Relaxed surfaces of Cs4P2Se9 (C2/c)

Miller indices refer to the conventional cell with roughly a = 10.2 Å, b = 10.8 Å, c = 19.9 Å, beta = 94.0°. A slab's termination, or an adsorbate's site, needn't be the most stable one. Unless it was free, the lattice is the bulk crystal's, which may come from another functional.

A (010) slab (16 Cs, 8 P and 36 Se atoms), relaxed in r2SCAN:
60
Lattice="10.2168 0 0 -1.3445 19.8232 0 0 0 27.2071" pbc="T T F"
Cs 9.069 10.488 8.354
Cs -0.869 19.247 8.354
Se 1.396 2.918 8.798
Se 8.148 6.994 8.798
Se 4.772 4.956 9.645
Se 0.357 13.53 9.605
Se 7.843 16.205 9.605
Cs 8.196 3.386 10.387
Cs 1.349 6.526 10.387
Se 1.768 10.252 10.492
Se 6.432 19.483 10.492
Se 3.846 12.913 10.63
Se 4.354 16.822 10.63
P 2.144 2.43 10.766
P 7.4 7.482 10.766
Se 4.434 2.967 10.876
Se 5.11 6.945 10.876
P 1.579 12.376 10.964
P 6.622 17.358 10.964
Se 2.498 0.317 11.205
Se 7.047 9.595 11.205
Se 4.1 14.867 11.916
Cs 7.703 13.376 12.029
Cs 0.498 16.359 12.029
Se 1.076 3.491 12.327
Se 8.469 6.42 12.327
Se 1.098 12.798 13.046
Se 7.102 16.936 13.046
Cs 4.089 10.331 13.457
Cs 4.111 19.403 13.457
Cs 9.869 0.42 13.75
Cs -0.325 9.492 13.75
Se 6.879 2.887 14.161
Se 2.666 7.025 14.161
Se 5.512 13.403 14.88
Se 2.688 16.332 14.88
Cs 3.266 3.464 15.178
Cs 6.278 6.448 15.178
Se -0.336 4.956 15.291
Se 6.934 10.229 16.002
Se 1.266 19.506 16.002
P 7.359 2.465 16.243
P 2.185 7.447 16.243
Se 8.871 12.878 16.331
Se -0.671 16.856 16.331
P 6.581 12.342 16.441
P 1.619 17.393 16.441
Se 9.626 3.002 16.577
Se -0.082 6.91 16.577
Se 7.549 0.34 16.715
Se 1.995 9.571 16.715
Cs 2.415 13.298 16.821
Cs 5.785 16.437 16.821
Se 6.137 3.618 17.602
Se 3.407 6.293 17.602
Se -1.008 14.867 17.563
Se 5.832 12.83 18.409
Se 2.368 16.905 18.409
Cs 4.633 0.576 18.853
Cs 4.912 9.335 18.853

A (010) slab (16 Cs, 8 P and 36 Se atoms), relaxed in r2SCAN with the first 26 atoms held:
60
Lattice="10.2168 0 0 -1.3445 19.8232 0 0 0 29.8061" pbc="T T F"
Se 6.858 2.86 12.757
Se 2.686 7.052 12.757
Se 5.518 13.483 13.6
Se 2.682 16.252 13.6
Cs 3.227 3.443 13.841
Se -0.336 4.956 13.847
Cs 6.318 6.469 13.841
Se 6.993 10.227 14.513
Se 1.207 19.508 14.513
Se 8.986 12.908 14.677
Se -0.786 16.827 14.677
P 7.389 2.434 14.812
P 2.155 7.478 14.812
P 6.717 12.346 14.994
P 1.483 17.389 14.994
Se 9.658 2.996 15.129
Se -0.114 6.915 15.129
Se 7.665 0.316 15.293
Se 1.879 9.596 15.293
Cs 2.555 13.354 15.965
Se -1.008 14.867 15.959
Cs 5.646 16.381 15.965
Se 6.19 3.572 16.206
Se 3.354 6.34 16.206
Se 6.186 12.771 17.049
Se 2.014 16.964 17.049
Se 0.373 13.381 8.267
Se 7.827 16.353 8.267
Se 1.882 10.198 9.277
Se 6.318 19.537 9.277
Se 3.845 12.895 9.408
Se 4.355 16.84 9.408
P 1.562 12.307 9.672
P 6.638 17.428 9.672
Cs 7.635 13.486 10.426
Cs 0.566 16.248 10.426
Se 4.1 14.867 10.671
Se 1.004 12.773 11.763
Se 7.196 16.962 11.763
Cs 9.715 0.473 12.108
Cs -0.17 9.439 12.108
Cs 3.952 10.536 12.221
Cs 4.249 19.198 12.221
Cs 4.624 0.625 17.585
Cs 4.921 9.287 17.585
Cs 9.042 10.384 17.698
Cs -0.842 19.351 17.698
Se 1.676 2.861 18.043
Se 7.868 7.05 18.043
Se 4.772 4.956 19.135
Cs 8.307 3.575 19.38
Cs 1.238 6.337 19.38
P 2.234 2.396 20.134
P 7.31 7.516 20.134
Se 4.518 2.983 20.398
Se 5.027 6.928 20.398
Se 2.554 0.286 20.529
Se 6.99 9.626 20.529
Se 1.045 3.47 21.539
Se 8.499 6.442 21.539

A (001) slab (8 Cs, 4 P and 18 Se atoms), relaxed in r2SCAN:
30
Lattice="7.4404 0 0 -0.4259 7.4282 0 0 0 35.5719" pbc="T T F"
Se 1.638 3.032 8.252
Cs 5.386 2.286 8.465
P 1.887 2.22 10.256
Se 3.063 0.421 10.491
Se 3.196 4.069 10.958
Se 0.062 2.12 11.43
Cs 7.051 5.766 11.384
Se 4.384 3.279 12.842
Se 5.701 0.087 14.208
Cs 2.025 0.651 14.282
Se 3.69 4.266 14.861
Se -0.093 4.684 14.942
P 5.483 5.703 15.372
Cs 5.726 2.127 17.282
Se 4.978 5.844 17.497
Se 2.037 1.584 18.075
Cs 1.288 5.301 18.29
P 1.531 1.726 20.2
Se 7.108 2.745 20.63
Se 3.324 3.162 20.711
Cs 4.99 6.777 21.29
Se 1.314 7.342 21.364
Se 2.631 4.149 22.73
Se 6.952 5.309 24.142
Cs -0.037 1.662 24.188
Se 3.819 3.359 24.614
Se 3.951 7.007 25.081
P 5.127 5.208 25.316
Cs 1.628 5.143 27.107
Se 5.376 4.396 27.32

A (021) slab (16 Cs, 8 P and 36 Se atoms), relaxed in r2SCAN with the first 22 atoms held:
60
Lattice="10.2168 0 0 3.7639 20.5481 0 0 0 27.4518" pbc="T T F"
Se 2.557 0.202 11.576
P 2.281 2.372 11.669
Cs 1.209 6.52 11.795
Se 4.55 2.831 12.123
Se 12.231 17.224 12.434
P 7.264 7.238 12.997
Se 4.995 6.612 13.155
Se 1.082 3.102 13.314
Se 1.885 9.969 13.433
Se 10.626 13.351 13.409
Cs 9.251 19.348 13.589
Cs 13.602 20.324 13.863
Se 8.463 5.773 14.043
Se 6.988 9.155 14.019
Se 7.79 16.021 14.138
Se 3.877 12.512 14.297
P 11.825 11.886 14.455
Se 6.858 1.9 15.017
Se 4.323 16.293 15.329
Cs 7.663 12.603 15.657
P 6.591 16.752 15.782
Se 6.315 18.922 15.876
Se 6.955 11.438 8.339
Se 5.522 14.832 8.323
Cs 0.589 0.072 8.511
Se 12.967 17.453 8.928
Se 8.98 13.943 9.202
P 6.691 13.351 9.325
Se 1.701 3.327 9.807
Se 9.473 17.761 10.103
Cs 12.8 14.158 10.428
P 11.743 18.195 10.541
Se 11.57 20.373 10.652
Se 7.793 7.397 10.901
Cs 4.963 9.86 10.943
Se 9.231 15.558 10.893
Cs 8.239 3.345 11.348
Cs 9.055 10.878 11.298
Cs 5.644 16.897 11.346
Se 4.78 5.049 11.401
Se 6.158 13.194 11.46
Se 2.715 5.93 15.992
Cs 3.228 2.227 16.106
Se 4.092 14.075 16.051
Cs 10.85 15.779 16.104
Cs 10.034 8.246 16.154
Cs 3.91 9.264 16.509
Se 9.858 3.566 16.559
Se 11.296 11.727 16.551
Se 11.283 19.299 16.799
P 7.346 0.929 16.911
Cs 6.289 4.966 17.024
Se 9.616 1.363 17.348
Se 7.171 15.797 17.644
P 2.181 5.773 18.127
Se 10.109 5.181 18.25
Se 6.122 1.671 18.524
Cs 8.283 19.052 18.94
Se 3.35 4.292 19.129
Se 1.917 7.686 19.113

A (11-1) slab (16 Cs, 8 P and 36 Se atoms), relaxed in r2SCAN with the first 32 atoms held:
60
Lattice="7.4404 0 0 -1.349 20.8464 0 0 0 32.9236" pbc="T T F"
Se 6.296 16.93 12.436
Se -0.205 3.917 13.424
P 1.632 2.808 13.694
Se 4.044 5.562 14.006
Se 3.329 18.189 14.006
Cs 5.211 0.973 14.28
Cs 0.822 11.394 14.274
Se 3.265 7.748 14.391
Se 6.912 8.003 14.735
Cs 4.489 14.648 14.789
Se 1.472 0.958 14.855
Se 4.514 10.78 15.046
Se 2.96 3.921 15.296
Se 0.803 14.935 15.254
P 5.053 8.725 15.578
Cs -0.829 18.222 15.989
Cs 6.495 4.923 16.934
P 0.612 14.42 17.345
Se 2.706 19.224 17.628
Se 4.863 8.21 17.67
Se 1.151 12.365 17.877
Se 5.542 1.34 18.069
Cs 1.177 8.497 18.135
Se 6.194 15.141 18.188
Se 2.4 15.397 18.533
Cs 1.804 1.326 18.644
Cs 4.844 11.751 18.649
Se 2.336 4.956 18.917
Se 1.621 17.583 18.917
P 4.033 20.337 19.229
Se 5.87 19.228 19.5
Se 6.81 6.215 20.487
Se 1.126 12.612 8.296
Cs 6.246 15.319 9.158
P 1.035 12.073 10.35
Se 3.069 16.907 10.589
Se 1.535 9.984 10.858
Se 4.599 19.846 10.968
Cs 1.45 6.249 11.434
Se -0.755 12.755 11.396
Se 2.852 13.08 11.51
Cs 5.174 9.647 11.555
Cs 0.838 19.905 11.604
Se 1.978 15.238 11.841
Se 2.805 2.694 11.888
P 4.443 18.033 12.15
P 1.223 5.112 20.773
Se 2.861 20.451 21.036
Se 3.688 7.907 21.082
Cs 4.827 3.24 21.319
Se 2.813 10.065 21.413
Cs 0.492 13.498 21.369
Se 6.42 10.39 21.527
Cs 4.216 16.896 21.49
Se 1.067 3.299 21.955
Se 4.13 13.161 22.065
Se 2.596 6.238 22.335
P 4.631 11.072 22.574
Cs 6.86 7.826 23.766
Se 4.539 10.533 24.628
